Relaxed structures: amorphous Ge44Ga19Te37

A learned potential made each cell by melting and quenching, and DFT then relaxed it at 0 K.

A cell of the glass, with its volume free (Ga18Ge43Te36), relaxed in r2SCAN+rVV10:
97
Lattice="14.0817 0 0 0 14.0817 0 0 0 14.0817" pbc="T T T"
Ga 0.303 8.953 0.017
Ge 11.277 1.162 0.207
Ge 7.221 1.266 0.211
Ge 4.787 1.476 0.639
Ga 13.571 1.786 0.741
Te 9.866 5.283 0.727
Te 4.217 8.706 0.752
Ga 6.455 10.245 0.832
Ge 2.079 12.625 0.866
Te 10.432 11.475 1.419
Ge 1.072 0.49 2.073
Te 13.273 4.068 2.197
Ge 7.95 0.558 2.45
Ge 10.19 1.457 2.383
Ge 3.033 10.876 2.494
Ga 3.24 1.571 2.616
Te 6.648 5.476 2.568
Te 0.696 9.536 2.631
Ga 10.603 3.792 2.668
Te 2.468 5.976 2.878
Ga 4.785 7.282 2.958
Ge 7.326 10.206 3.134
Te 9.249 8.361 3.152
Ge 8.647 12.322 3.166
Ge 3.267 3.649 3.943
Ge 13.662 0.671 4.137
Te 12.63 6.959 4.198
Ge 11.235 0.502 4.334
Ge 6.696 1.568 4.339
Te 4.657 13.985 4.34
Ge 5.668 3.892 4.431
Ge 13.825 3.108 4.606
Ge 1.165 7.747 4.697
Te 5.577 9.054 4.837
Ga 10.265 12.466 5.054
Te 9.69 4.38 5.164
Ge 7.621 7.067 5.203
Ga 10.833 8.715 5.241
Te 12.224 10.832 5.29
Ga 12.299 4.721 5.614
Te 1.885 11.953 5.715
Ge 1.783 3.785 5.848
Ge 10.254 1.921 6.177
Ge 8.013 0.866 6.332
Ge 0.293 14.051 6.332
Te 6.01 4.984 6.789
Ga 3.565 14.004 6.765
Te 8.363 12.452 6.857
Ge 1.873 1.691 7.082
Ge 3.141 5.569 7.236
Te 9.192 8.287 7.272
Ge 0.794 10.177 7.583
Te 12.663 5.659 8.013
Te 12.497 13.442 8.053
Ge 9.81 5.752 8.229
Te 6.405 1.596 8.314
Te 2.723 8.384 8.302
Ga 11.383 1.707 8.37
Ga 3.767 13.269 9.046
Ge 8.406 3.293 9.181
Ge 1.006 2.352 9.265
Ge 12.844 3.387 9.302
Te 5.891 11.692 9.402
Te 1.405 12.121 9.527
Te 2.422 4.538 9.738
Te 13.023 8.566 9.968
Te 9.774 1.116 10.44
Te 6.297 4.587 10.406
Te 9.42 10.788 10.544
Ge 6.288 0.024 10.655
Ga 1.544 8.556 10.671
Te 5.605 8.242 10.813
Te 9.69 6.316 10.914
Ga 4.214 3.01 11.039
Ge 3.636 0.599 11.139
Ge 1.023 0.798 11.237
Ga 8.323 8.554 11.153
Ge 2.35 10.71 11.498
Ge 12.427 4.129 11.632
Ge 4.883 10.732 11.623
Ga 11.622 9.981 11.706
Ga 12.764 6.632 11.905
Te 12.724 12.303 12.158
Ge 10.472 2.763 12.509
Ge 7.888 13.5 12.594
Te 0.528 3.065 12.771
Te 1.409 6.899 12.764
Ga 6.426 4.743 13.056
Ge 5.978 7.211 13.285
Ge 0.817 11.265 13.363
Ge 5.932 12.124 13.445
Ge 10.395 13.108 13.48
Ge 3.9 13.63 13.464
Te 4.015 3.797 13.65
Ge 8.378 3.442 13.662
Te 11.813 8.304 13.817
Te 8.197 8.493 13.832

A cell of the glass, with its volume free (Ga20Ge45Te38), relaxed in r2SCAN+rVV10:
103
Lattice="14.4026 0 0 0 14.4026 0 0 0 14.4026" pbc="T T T"
Ga 10.719 11.453 0.302
Te 8.109 2.685 0.355
Ge 13.91 7.597 0.423
Te 6.43 9.087 0.746
Te 5.644 13.611 0.666
Ge 7.603 11.45 1.15
Te 4.166 3.447 1.333
Te 0.085 10.014 1.324
Ga 6.217 1.603 1.747
Te 10.304 9.252 1.668
Te 14.253 3.648 1.894
Te 10.372 13.611 1.886
Te 10.338 5.276 1.99
Ge 1.908 0.103 2.133
Ge 10.211 2.327 2.157
Ga 12.882 6.051 2.187
Te 13.827 13.836 2.553
Ge 3.979 13.248 2.724
Ge 2.227 2.481 2.853
Te 2.599 7.346 3.052
Ga 12.439 9.718 3.05
Te 3.912 10.739 3.268
Te 6.779 6.251 3.472
Ge 1.467 9.7 3.769
Ge 6.404 1.907 4.126
Te 7.818 11.145 4.068
Ge 8.894 1.909 4.336
Ge 10.032 12.606 4.308
Ge 9.193 5.704 4.354
Te 13.158 7.479 4.408
Ge 5.144 14.269 4.597
Ga 5.801 4.243 4.869
Te 12.762 3.376 5.016
Te 12.17 11.343 5.078
Ge 2.316 2.529 5.332
Ge 10.8 7.205 5.624
Ga 3.184 7.427 5.552
Ge 6.428 12.613 5.791
Ge 9.732 0.117 5.874
Ge 9.17 3.751 5.881
Te 1.413 13.102 5.983
Ge 3.471 0.43 6.232
Te 3.543 4.716 6.238
Te 5.605 8.533 6.36
Ga 0.182 2.404 6.501
Te 1.374 8.811 6.833
Te 9.394 9.16 6.788
Ge 7.031 4.039 6.927
Ga 11.242 3.704 7.093
Ga 2.722 11.01 7.24
Ge 5.187 11.024 7.233
Ge 7.695 14.192 7.247
Ge 14 0.155 7.488
Ge 11.445 14.279 7.743
Ge 11.126 6.015 7.765
Ge 6.518 1.878 7.96
Ge 4.415 0.617 8.507
Te 0.977 3.881 8.585
Ge 7.088 5.814 8.578
Ge 9.168 7.163 8.688
Ge 11.544 2.117 8.831
Ga 5.639 7.724 8.933
Te 13.115 10.567 8.97
Ge 10.557 10.161 9.054
Ga 2.509 1.9 9.35
Te 13.281 6.533 9.271
Ge 10.286 12.583 9.254
Ge 6.242 11.279 9.495
Ge 7.901 13.147 9.452
Te 3.139 7.04 9.611
Te 2.006 11.428 9.757
Te 0.47 0.172 10.091
Ga 13.626 2.518 10.066
Ge 7.416 2.293 10.22
Ge 7.041 9.166 10.386
Ge 9.843 2.36 10.531
Ge 9.478 8.577 10.749
Ga 13.793 8.748 10.694
Ge 7.279 4.755 10.771
Ge 1.922 9.039 10.921
Ga 4.323 11.765 11.017
Ge 4.629 14.248 11.021
Ge 7.043 0.174 11.332
Te 3.963 2.662 11.507
Ga 12.233 5.739 11.581
Ga 10.946 12.916 11.566
Te 9.79 4.707 11.795
Ga 3.585 5.462 11.826
Ge 13.427 3.659 12.221
Ge 10.3 0.726 12.281
Ga 6.09 8.713 12.589
Te 12.187 8.127 12.802
Te 8.907 11.499 12.808
Te 6.097 5.961 12.857
Te 3.571 9.88 12.861
Te 12.907 12.011 13.111
Ge 8.254 0.096 13.557
Ga 2.657 2.579 13.735
Te 1.704 6.531 13.707
Te 12.066 1.972 13.785
Te 1.896 0.028 13.867
Ge 0.792 4.099 13.857
Ga 13.635 14.248 14.389

A cell of the glass, with its volume free (Ga18Ge43Te36), relaxed in r2SCAN+rVV10:
97
Lattice="14.0761 0 0 0 14.0761 0 0 0 14.0761" pbc="T T T"
Ge 12.259 8.752 0.246
Te 9.034 6.069 0.58
Te 7.04 2.853 0.846
Ge 11.362 3.015 0.862
Ga 9.84 8.638 0.89
Ge 13.11 6.606 1.03
Ge 8.846 13.975 1.292
Te 2.314 10.631 1.517
Ga 3.055 5.833 1.618
Ge 13.977 12.169 1.597
Ge 11.234 5.283 1.821
Ga 6.417 13.65 1.768
Ge 9.315 2.169 1.874
Te 3.439 3.293 2.072
Te 4.989 7.773 2.061
Te 10.499 12.307 2.409
Ge 0.947 6.633 2.502
Te 12.835 9.907 2.673
Te 3.873 13.943 2.794
Te 6.618 11.176 2.88
Ge 1.165 1.396 3.031
Te 12.563 2.193 3.066
Ge 1.125 8.951 3.259
Ge 9.405 8.284 3.387
Ge 3.927 11.32 3.692
Ge 6.991 7.562 3.949
Ge 10.686 6.226 4.047
Ga 11.883 13.777 4.166
Ga 9.518 2.344 4.36
Te 6.662 5.044 4.548
Ge 0.725 5.4 4.595
Te 0.295 12.867 4.637
Te 6.993 1.092 4.962
Ge 0.853 2.936 5
Ge 9.156 4.62 5.08
Ga 4.335 0.755 5.237
Te 9.899 9.947 5.398
Ga 7.501 11.371 5.416
Ge 12.718 6.255 5.566
Te 2.73 6.582 5.749
Ge 1.76 9.112 5.674
Ge 10.952 1.09 5.941
Te 6.008 9.027 6.03
Te 3.237 2.878 6.327
Te 13.306 8.602 6.45
Ge 12.958 2.459 6.534
Te 4.074 12.589 6.594
Ge 7.533 13.483 6.94
Ga 8.358 8.909 7.297
Ge 0.089 12.731 7.325
Ge 12.146 4.669 7.369
Ge 9.69 4.562 7.453
Ge 5.922 5.783 7.746
Ge 9.464 0.606 7.881
Ge 14.042 0.99 8.19
Ga 2.122 11.782 8.269
Te 3.26 9.434 8.393
Te 12.274 11.301 8.41
Ge 2.247 1.875 8.642
Te 8.438 6.594 8.6
Ga 5.649 13.391 8.592
Ge 8.78 2.822 8.927
Te 6.166 3.295 8.895
Te 8.772 10.693 9.161
Ga 11.074 13.448 9.162
Te 1.731 4.315 9.485
Ge 13.165 4.586 9.564
Ge 4.076 0.723 9.977
Ge 5.183 6.9 9.984
Ge 6.451 11.498 10.026
Ge 12.751 0.707 10.241
Ge 5.138 9.426 10.243
Te 0.592 8.402 10.507
Te 2.526 12.668 10.748
Ge 12.034 2.892 10.928
Ga 2.955 7.263 11.121
Ge 9.618 3.325 11.248
Ge 13.122 6.418 11.155
Te 10.906 7.737 11.36
Ga 0.277 13.722 11.705
Ga 9.244 5.718 11.901
Ge 5.064 1.429 12.199
Te 6.412 5.965 12.164
Ga 7.091 12.105 12.313
Ge 7.639 2.114 12.417
Te 3.894 9.417 12.607
Te 9.1 13.824 12.697
Te 13.071 11.783 12.96
Ga 13.063 3.073 13.113
Te 2.509 5.362 13.058
Ge 13.928 5.352 13.216
Ge 0.382 9.491 13.217
Te 8.063 9.713 13.25
Ga 3.229 2.626 13.528
Te 4.998 13.087 13.567
Te 0.873 1.318 13.686
Ga 5.983 8.144 13.652

A cell of the glass, with its volume free (Ga20Ge45Te38), relaxed in r2SCAN+rVV10:
103
Lattice="14.3634 0 0 0 14.3634 0 0 0 14.3634" pbc="T T T"
Ge 10.322 5.205 0.396
Ge 2.611 7.737 0.36
Ge 11.716 9.241 0.555
Ga 6.849 13.229 0.615
Te 13.26 3.275 0.702
Ge 7.936 5.845 0.687
Ge 9.854 1.077 0.833
Te 2.704 1.566 0.792
Te 4.568 11.94 0.84
Ge 8.786 11.862 1.349
Te 3.39 5.444 1.42
Ge 11.566 6.941 1.576
Ga 6.957 7.973 1.607
Ge 13.204 13.018 1.608
Ga 2.561 13.445 1.679
Ge 10.102 3.285 1.931
Ge 14.004 6.658 2.037
Ga 0.697 2.326 2.359
Te 7.438 3.852 2.357
Ge 12.566 10.611 2.443
Te 2.428 9.43 2.523
Ge 7.718 10.148 2.632
Ge 9.322 13.836 2.668
Ge 1.109 4.77 2.993
Te 6.766 14.327 3.119
Ge 14.284 8.858 3.182
Ga 5.886 11.67 3.193
Ge 14.137 0.226 3.339
Ga 3.493 7.182 3.613
Te 10.13 6.776 3.71
Te 6 7.534 4.038
Ga 11.069 2.806 4.167
Te 1.858 13.264 4.167
Te 4.355 3.719 4.468
Ga 11.262 10.903 4.543
Ge 12.167 0.667 4.726
Ge 10.556 13.226 4.696
Ge 6.877 4.961 4.825
Ge 2.366 5.522 4.995
Te 8.846 9.697 5.018
Te 13.008 4.28 5.232
Ga 12.032 6.75 5.505
Te 4.845 11.559 5.501
Ge 13.963 8.304 5.593
Te 8.889 2.814 5.661
Ga 7.392 11.594 6.248
Te 13.016 10.588 6.477
Te 9.031 13.538 6.774
Ga 4.083 2.712 6.881
Ga 1.42 7.014 6.869
Te 1.547 2.481 7.103
Te 12.803 0.563 7.217
Te 5.652 0.599 7.316
Ga 12.355 3.077 7.59
Ge 10.055 3.906 7.673
Te 10.39 6.646 7.682
Te 3.617 8.201 7.658
Te 2.198 12.54 8.056
Ge 1.088 4.854 8.183
Te 5.284 4.618 8.356
Te 6.419 10.93 8.739
Ga 2.534 10.152 8.981
Ga 4.582 13.076 8.959
Ga 6.366 2.276 9.252
Te 14.317 8.215 9.314
Ge 13.41 4.275 9.423
Te 10.44 10.624 9.353
Ge 8.634 3.056 9.509
Ge 12.363 6.526 9.581
Ge 3.014 4.589 9.66
Te 10.393 1.264 10.24
Te 7.591 6.985 10.193
Ge 8.29 11.863 10.411
Te 13.842 14.081 10.481
Te 2.621 2.273 10.844
Ga 9.575 8.627 11.02
Ge 12.587 11.867 10.974
Ga 5.175 1.519 11.186
Ge 8.684 4.731 11.281
Ga 14.139 9.937 11.313
Te 3.04 6.478 11.463
Te 5.001 13.328 11.529
Te 2.34 10.322 11.571
Ge 9.094 13.927 11.685
Ge 13.006 3.599 11.773
Ge 11.446 7.23 11.772
Ga 5.571 6.593 12.119
Ge 10.912 4.93 12.408
Te 7.971 10.138 12.552
Ge 11.013 12.647 12.661
Ge 1.352 0.216 12.823
Ge 13.415 1.305 12.882
Ge 6.951 4.804 13.012
Ge 13.125 8.55 13.034
Ge 2.91 3.975 13.106
Ge 0.41 4.577 13.27
Te 6 2.418 13.588
Ge 7.94 0.577 13.65
Te 5.117 8.559 13.935
Ge 10.085 10.849 13.994
Ge 0.273 6.925 14.051
Ge 11.843 14.291 14.249
Te 0.764 12.322 14.328

A cell of the glass, with its volume free (Ga18Ge43Te36), relaxed in r2SCAN+rVV10:
97
Lattice="13.9326 0 0 0 13.9326 0 0 0 13.9326" pbc="T T T"
Ge 6.826 2.976 0.013
Ga 1.406 0.706 0.392
Ga 4.46 3.223 0.518
Ge 10.404 9.645 0.685
Ga 3.722 10.685 0.931
Ge 11.907 2.273 1.39
Ga 13.766 7.833 1.476
Te 3.292 13.24 1.638
Te 9.102 11.66 1.852
Te 8.198 3.58 2.17
Ge 10.124 6.412 2.244
Te 2.253 8.72 2.228
Ge 8.707 1.013 2.252
Ge 5.961 7.677 2.26
Ge 11.578 8.417 2.515
Te 0.489 1.828 2.636
Te 0.21 5.472 2.644
Ge 3.778 6.374 2.61
Ge 11.64 4.455 2.706
Te 13.301 11.404 2.727
Te 3.775 3.103 3.031
Te 5.303 10.058 3.286
Ga 1.177 13.246 3.297
Ge 7.933 6.726 3.514
Te 6.543 0.364 3.669
Te 10.759 0.647 3.821
Ga 7.718 10.74 3.978
Ge 6.1 2.953 4.302
Ge 8.593 8.657 4.887
Ge 11.018 8.695 4.931
Ga 0.054 6.151 5.187
Ga 0.411 10.428 5.22
Te 10.85 4.097 5.295
Ge 7.395 5.003 5.33
Te 2.398 12.191 5.41
Te 1.661 8.126 5.841
Ge 7.641 12.462 5.791
Ge 11.717 6.531 6.028
Ga 9.462 0.092 6.055
Te 13.302 0.343 6.164
Te 1.249 4.022 6.163
Te 4.904 5.792 6.28
Ge 12.206 10.299 6.45
Te 4.661 2.901 6.676
Ga 12.82 2.922 6.769
Te 5.139 9.188 6.902
Ge 11.316 12.598 6.965
Ge 7.695 8.726 7.144
Te 5.492 13.07 7.277
Te 8.97 2.031 7.723
Ga 1.217 13.084 7.791
Te 8.738 10.964 7.986
Ga 6.403 1.542 8.156
Ge 0.544 7.614 8.29
Ge 10.922 6.895 8.366
Ga 0.987 5.175 8.585
Ge 12.337 8.942 8.577
Te 2.139 1.377 8.786
Te 7.133 5.041 8.847
Ge 8.55 7.25 8.918
Te 12.933 3.398 9.412
Ge 4.582 8.762 9.49
Ge 2.115 9.024 9.454
Ga 1.158 11.301 9.508
Te 11.905 13.038 9.52
Ge 6.777 12.377 9.682
Ge 9.185 13.7 10.002
Ga 5.063 6.42 10.109
Te 3.016 4.799 10.162
Ge 11.187 5.236 10.199
Ge 12.8 10.649 10.376
Ge 8.952 4.103 10.735
Te 5.939 1.242 10.761
Ge 5.031 10.835 10.83
Ga 3.375 0.545 10.912
Te 8.776 9.108 10.875
Ge 2.867 12.108 11.084
Te 9.784 1.673 11.923
Te 1.86 8.362 12.078
Te 9.489 11.935 12.077
Ga 11.89 5.758 12.517
Ge 5.87 6.454 12.482
Te 2.612 2.327 12.752
Ge 7.793 4.901 12.777
Ge 12.149 9.958 12.787
Ge 13.292 7.758 12.988
Ge 2.022 10.896 13.021
Te 13.16 13.804 13.168
Te 13.096 3.562 13.257
Ge 5.618 10.56 13.266
Ge 8.859 8.232 13.358
Ge 7.905 0.763 13.732
Ga 7.427 12.194 13.697
Ge 9.762 6.037 13.767
Te 3.732 5.703 13.901
Ge 6.523 8.354 13.878
Ge 13.718 11.406 13.917

A cell of the glass, with its volume free (Ga20Ge45Te38), relaxed in r2SCAN+rVV10:
103
Lattice="14.2319 0 0 0 14.2319 0 0 0 14.2319" pbc="T T T"
Ga 14.229 12.591 0.093
Te 9.59 8.207 0.228
Te 13.456 1.777 0.334
Te 3.353 0.283 0.527
Ge 6.844 1.644 0.522
Ge 2.179 7.162 0.522
Ga 0.289 4.017 0.932
Ge 6.574 5.508 0.882
Te 2.866 4.537 1.234
Ge 9.011 5.845 1.289
Ge 7.92 11.553 1.54
Ge 0.871 0.191 1.606
Te 4.005 8.902 1.723
Te 9.479 1.311 1.851
Ga 6.305 7.727 2.112
Ga 8.292 9.243 2.326
Te 6.081 3.403 2.541
Te 12.686 8.663 2.472
Ga 0.628 6.975 2.584
Te 5.856 12.697 2.634
Ge 9.231 13.176 2.956
Te 12.081 12.807 3.217
Te 13.611 4.579 3.323
Te 2.027 11.347 3.649
Te 9.908 5.091 3.692
Ga 8.392 2.881 3.751
Ga 13.656 10.69 3.844
Ge 1.101 0.779 4.177
Ga 3.452 9.051 4.344
Te 5.973 6.422 4.4
Ge 3.246 4.801 4.606
Ge 9.303 9.084 4.618
Ge 1.22 3.28 4.773
Ge 13.013 0.298 5.027
Te 1.723 7.111 5.024
Ga 6.493 12.11 5.104
Te 11.261 2.231 5.207
Ga 8.5 6.83 5.153
Ge 8.546 13.466 5.298
Te 5.159 1.312 5.43
Ge 7.266 9.952 5.691
Ge 2.078 13.146 5.741
Ge 7.921 1.547 5.824
Ge 5.319 8.505 5.908
Te 12.066 6.377 6.229
Ge 4.589 13.065 6.341
Te 13.458 9.915 6.357
Ge 10.735 10.122 6.479
Ge 10.274 12.541 6.797
Ge 0.399 3.337 7.129
Ge 12.561 13.417 7.173
Te 3.819 4.952 7.377
Ga 0.396 12.17 7.378
Ge 12.157 3.162 7.5
Te 7.903 5.773 7.502
Ga 4.102 2.31 7.636
Ga 0.009 6.893 7.589
Te 1.768 1.239 8.132
Ge 7.687 9.667 8.077
Te 2.586 9.261 8.157
Ge 8.277 1.323 8.343
Ga 10.419 6.623 8.334
Ge 6.112 7.792 8.316
Ge 1.404 5.089 8.571
Ge 10.012 9.026 8.595
Ge 5.251 12.919 8.803
Ge 9.089 13.206 8.833
Te 12.54 0.954 9.068
Ge 10.82 4.377 9.234
Te 5.843 1.195 9.434
Ge 1.667 11.395 9.355
Ge 7.316 11.622 9.475
Ga 4.244 8.287 9.996
Ga 9.014 2.952 10.095
Te 13.8 8.029 10.248
Ge 4.785 4.448 10.365
Ge 3.607 12.391 10.537
Ga 10.722 13.812 10.5
Te 12.791 3.982 10.937
Ge 10.298 9.92 10.876
Te 7.928 6.797 10.978
Ge 7.175 4.27 11.183
Ge 0.872 5.712 11.151
Ge 0.064 11.144 11.23
Ge 11.834 11.753 11.365
Te 2.937 2.699 11.599
Ge 7.957 10.46 11.679
Te 3.837 6.477 11.849
Te 4.402 10.241 11.804
Te 0.28 13.82 11.942
Ge 11.684 8.188 11.954
Te 9.704 1.349 12.089
Ga 2.875 14.218 12.098
Ga 11.485 5.762 12.363
Ge 7.015 8.415 12.929
Te 7.832 12.509 13.349
Ge 7.525 3.766 13.529
Te 0.99 10.159 13.59
Ge 4.28 2.757 13.904
Te 10.218 4.096 13.982
Te 13.556 6.165 13.987
Ga 12.704 9.301 14.045
Te 11.647 11.895 14.036
